Crystal record: Zn2HfTe4 (I-42m)

This crystal was modelled from Zn2SnSe4 (I-42m; itself a constructed crystal) by replacing Sn by Hf, then replacing Se by Te.

How was it computed?
Structure relaxed by HSE06 in the program VASP. Relaxed separately: r2SCAN (VASP) and the machine-learned potential PET-OMat-S.

Computing times, on virtual CPUs of a shared Intel Xeon server
Method | k-points | One run
HSE06 (VASP) | 3×3×3 | not given
r2SCAN (VASP) | 6×6×6 | not given
GLLB-SC (GPAW) | 6×6×6 | 1.9 min on 2 CPUs
DSH (VASP) | 3×3×3 | not given
PET-OMat-S | n/a | under 1 s on 1 CPU
One run is the wall time to compute the 7-atom cell from scratch, at fixed geometry with those k-points, plus any analysis of its bands, orbitals and charges, which differs between methods. One run of DSH (VASP) leaves out the run for its permittivity. Semilocal runs correct the energies, forces and stresses of HSE06 (VASP) for a coarse k-mesh, and a single run's time leaves them out.

Spin-orbit coupling is left out of the properties listed below, though the crystal holds Te. Optical values are for the mean permittivity over polarisations, from direct transitions, broadened by 0.1 eV or more, and lack excitons, local fields and phonons. They have a k-mesh of their own (10×10×10), which can leave them a few per cent off. For HSE06 they come from its own bands, often on a coarser mesh. The onset of absorption is not the band gap. In tests on known crystals, it was typically 23% too low in PBEsol and 8% too low in r2SCAN, but 9% too high with the hybrid HSE06. In tests on transparent crystals, the index at 589 nm was typically 11% too high in PBEsol and 6% too high in r2SCAN, and 3 or 4% off with the hybrid HSE06. The HSE06 k-mesh is coarse, which can put its gap about 0.05 eV off.

Where are the atoms?
The crystal is tetragonal (I-42m). Its primitive cell in JSON:
{"lattice_angstrom": [[-3.0814, 3.0814, 6.1082], [3.0814, -3.0814, 6.1082], [3.0814, 3.0814, -6.1082]], "species": ["Zn", "Zn", "Te", "Te", "Te", "Te", "Hf"], "fractional": [[0.25, 0.75, 0.5], [0.75, 0.25, 0.5], [0.1398, 0.6153, 0.0], [0.3847, 0.3847, 0.5245], [0.6153, 0.1398, 0.0], [0.8602, 0.8602, 0.4755], [0.0, 0.0, 0.0]]}

What is known of its stability?
At 0 K, PBEsol in the program VASP finds no imaginary vibration at the zone centre.

What does the calculation predict?
Property | HSE06 | r2SCAN | PET-OMat-S
Band gap (eV) | 1.39 | 0.97 | n/a
Formation energy (eV/atom) | −0.566 | −0.553 | −0.441
Volume per atom (Å³) | 33.14 | 32.90 | 33.74
Onset of strong absorption (10 per μm), in eV | 2.49 | 2.04 | n/a
Reflectance at 589 nm (%) | 28.1 | 35.8 | n/a
Refractive index at 589 nm | 3.26 | 3.87 | n/a

In HSE06 the gap is indirect. SOGGA11 in the program VASP disagrees on the volume per atom, giving 38.05 Å³. PBEsol in the program VASP disagrees on the band gap, giving 0.60 eV.